Relaxed crystal structures

Nd2ThAs3 (Immm), relaxed in r2SCAN+rVV10:
{"group": "Immm", "cell": {"a": 4.249, "b": 5.998, "c": 12.733}, "sites": [["Nd", "4i", 0, 0, 0.3327], ["Th", "2a", 0, 0, 0], ["As", "2d", 0.5, 0, 0.5], ["As", "4j", 0.5, 0, 0.1643]]}

Er2ScAs3 (Immm), relaxed in r2SCAN+rVV10:
{"group": "Immm", "cell": {"a": 3.985, "b": 5.65, "c": 11.949}, "sites": [["Er", "4i", 0, 0, 0.3323], ["Sc", "2a", 0, 0, 0], ["As", "2d", 0.5, 0, 0.5], ["As", "4j", 0.5, 0, 0.1606]]}

Ga2AlAs3 (I-4m2), relaxed in r2SCAN+rVV10:
{"group": "I-4m2", "cell": {"a": 3.999, "c": 16.947}, "sites": [["Al", "2a", 0, 0, 0], ["Ga", "4e", 0, 0, 0.3331], ["As", "4f", 0, 0.5, 0.0833], ["As", "2d", 0, 0.5, 0.75]]}

GaAl2As3 (I-4m2), relaxed in r2SCAN+rVV10:
{"group": "I-4m2", "cell": {"a": 4.003, "c": 16.965}, "sites": [["Ga", "2a", 0, 0, 0], ["Al", "4e", 0, 0, 0.3335], ["As", "4f", 0, 0.5, 0.0834], ["As", "2d", 0, 0.5, 0.75]]}

Ga2Al4As6H (P1), relaxed in r2SCAN+rVV10:
{"group": "P1", "cell": {"a": 5.723, "b": 5.706, "c": 17.021, "alpha": 91.1, "beta": 89.76, "gamma": 90.35}, "sites": [["Ga", "1a", 0.046, 0.954, 0.0153], ["Ga", "1a", 0.5122, 0.5259, -0.0043], ["Al", "1a", 0.4617, 0.0833, 0.1844], ["Al", "1a", 0.0035, 0.5193, 0.1602], ["Al", "1a", 0.006, -0.0134, 0.3315], ["Al", "1a", 0.4776, 0.4577, 0.3133], ["Ga", "1a", 0.5038, -0.0038, 0.4903], ["Ga", "1a", -0.0075, 0.5087, 0.4882], ["Al", "1a", -0.0051, 0.0134, 0.6536], ["Al", "1a", 0.4964, 0.5083, 0.6541], ["Al", "1a", 0.4841, 0.0119, 0.8197], ["Al", "1a", 0.0033, 0.5288, 0.8185], ["As", "1a", 0.2584, 0.2758, 0.0745], ["As", "1a", 0.7306, 0.7784, 0.0873], ["As", "1a", 0.8003, 0.2552, 0.2461], ["As", "1a", 0.2586, 0.7569, 0.2435], ["As", "1a", 0.2504, 0.2453, 0.4132], ["As", "1a", 0.7317, 0.7348, 0.404], ["As", "1a", 0.7485, 0.2578, 0.5731], ["As", "1a", 0.2459, 0.7559, 0.5743], ["As", "1a", 0.244, 0.2638, 0.7385], ["As", "1a", 0.745, 0.7678, 0.7384], ["As", "1a", 0.7202, 0.2995, 0.8945], ["As", "1a", 0.2563, 0.7594, 0.9082], ["H", "1a", 0.8839, 0.1423, 0.9408], ["H", "1a", 0.3067, 0.2687, 0.2453]]}

InAl2As3 (I-4m2), relaxed in r2SCAN+rVV10:
{"group": "I-4m2", "cell": {"a": 4.097, "c": 17.428}, "sites": [["In", "2a", 0, 0, 0], ["Al", "4e", 0, 0, 0.3295], ["As", "4f", 0, 0.5, 0.0925], ["As", "2d", 0, 0.5, 0.75]]}

In2Al4As6H (C2), relaxed in r2SCAN+rVV10:
{"group": "C2", "cell": {"a": 17.362, "b": 5.888, "c": 5.724, "beta": 92.6}, "sites": [["In", "4c", 0.2478, 0, 0.2701], ["Al", "4c", 0.0634, 0.4713, 0.1903], ["Al", "4c", 0.0841, 0.0052, 0.7353], ["As", "2a", 0, 0.8051, 0], ["As", "2b", 0, 0.2613, 0.5], ["As", "4c", 0.1502, 0.737, 0.477], ["As", "4c", 0.1637, 0.2588, 0.9896], ["H", "2a", 0, 0.3195, 0]]}

Zr2SiAs3 (P-4m2), relaxed in r2SCAN+rVV10:
{"group": "P-4m2", "cell": {"a": 3.658, "c": 8.248}, "sites": [["Si", "1a", 0, 0, 0], ["As", "1b", 0.5, 0.5, 0], ["Zr", "2g", 0, 0.5, 0.2645], ["As", "2g", 0, 0.5, 0.6143]]}

GaAl2As3 (Cc), relaxed in r2SCAN+rVV10:
{"group": "Cc", "cell": {"a": 6.933, "b": 12.005, "c": 6.93, "beta": 109.47}, "sites": [["Ga", "4a", 0, 0.0831, 0], ["Al", "4a", -0.0002, 0.2499, 0.5001], ["Al", "4a", 0.0007, 0.4167, 0.0001], ["As", "4a", 0.1251, 0.4166, 0.3751], ["As", "4a", 0.1251, 0.2499, 0.875], ["As", "4a", 0.1255, 0.0833, 0.3752]]}

In2Al4As6H (P1), relaxed in r2SCAN+rVV10:
{"group": "P1", "cell": {"a": 7.191, "b": 7.086, "c": 6.905, "alpha": 96.12, "beta": 101.62, "gamma": 119.69}, "sites": [["In", "1a", 0.9138, 0.0862, 0], ["In", "1a", 0.1078, 0.9592, 0.5297], ["Al", "1a", 0.771, 0.3039, 0.5136], ["Al", "1a", 0.2795, 0.7206, 0.0281], ["Al", "1a", 0.5926, 0.4415, -0.0018], ["Al", "1a", 0.4093, 0.6052, 0.4321], ["As", "1a", 0.7236, 0.5815, 0.3714], ["As", "1a", 0.5284, 0.7062, 0.8342], ["As", "1a", 0.8829, 0.416, 0.8827], ["As", "1a", 0.414, 0.9491, 0.3896], ["As", "1a", 0.0494, 0.2631, 0.397], ["As", "1a", 0.2524, 0.0619, 0.9293], ["H", "1a", 0.3143, 0.5359, 0.1567]]}

GaAl2As3 (Cmc21), relaxed in r2SCAN+rVV10:
{"group": "Cmc2_1", "cell": {"a": 11.974, "b": 6.913, "c": 6.572}, "sites": [["Ga", "4a", 0, 0.3335, 0], ["Al", "8b", 0.1667, 0.8332, -0.0008], ["As", "4a", 0, 0.3337, 0.3739], ["As", "8b", 0.1665, 0.8333, 0.3732]]}

Ga2Al4As6H (P1), relaxed in r2SCAN+rVV10:
{"group": "P1", "cell": {"a": 7.001, "b": 7.009, "c": 6.944, "alpha": 99.72, "beta": 99.66, "gamma": 118.1}, "sites": [["Ga", "1a", 0.9167, 0.0833, 0], ["Ga", "1a", 0.1271, 0.96, 0.5157], ["Al", "1a", 0.7373, 0.2261, 0.5023], ["Al", "1a", 0.2506, 0.7473, 0], ["Al", "1a", 0.5761, 0.4081, -0.0091], ["Al", "1a", 0.3951, 0.5709, 0.503], ["As", "1a", 0.6307, 0.4629, 0.352], ["As", "1a", 0.547, 0.7112, 0.8778], ["As", "1a", 0.8791, 0.3787, 0.8771], ["As", "1a", 0.3804, 0.868, 0.3754], ["As", "1a", 0.0365, 0.2135, 0.3759], ["As", "1a", 0.2163, 0.0474, 0.8847], ["H", "1a", 0.8814, 0.7137, 0.4472]]}

GaAl2As3 (Cc), relaxed in r2SCAN:
{"group": "Cc", "cell": {"a": 6.951, "b": 12.038, "c": 6.951, "beta": 109.48}, "sites": [["Ga", "4a", 0, 0.0831, 0], ["Al", "4a", -0.0002, 0.2499, 0.5001], ["Al", "4a", 0.0007, 0.4167, 0.0002], ["As", "4a", 0.1248, 0.4166, 0.375], ["As", "4a", 0.1251, 0.25, 0.8749], ["As", "4a", 0.1255, 0.0834, 0.3752]]}

GaAl2As3 (P3m1), relaxed in r2SCAN+rVV10:
{"group": "P3m1", "cell": {"a": 4.003, "c": 9.795}, "sites": [["Ga", "1a", 0, 0, 0], ["Al", "1b", "1/3", "2/3", 0.3323], ["Al", "1c", "2/3", "1/3", 0.6661], ["As", "1a", 0, 0, 0.2499], ["As", "1b", "1/3", "2/3", 0.5829], ["As", "1c", "2/3", "1/3", 0.9162]]}

GaAl2As3 (P3m1), relaxed in r2SCAN+rVV10:
{"group": "P3m1", "cell": {"a": 4.002, "c": 19.591}, "sites": [["Ga", "1a", 0, 0, 0], ["Ga", "1b", "1/3", "2/3", 0.1661], ["Al", "1c", "2/3", "1/3", 0.3324], ["Al", "1a", 0, 0, 0.4995], ["Al", "1b", "1/3", "2/3", 0.6664], ["Al", "1c", "2/3", "1/3", 0.8331], ["As", "1a", 0, 0, 0.1246], ["As", "1b", "1/3", "2/3", 0.2911], ["As", "1c", "2/3", "1/3", 0.4577], ["As", "1a", 0, 0, 0.6246], ["As", "1b", "1/3", "2/3", 0.7916], ["As", "1c", "2/3", "1/3", 0.9582]]}
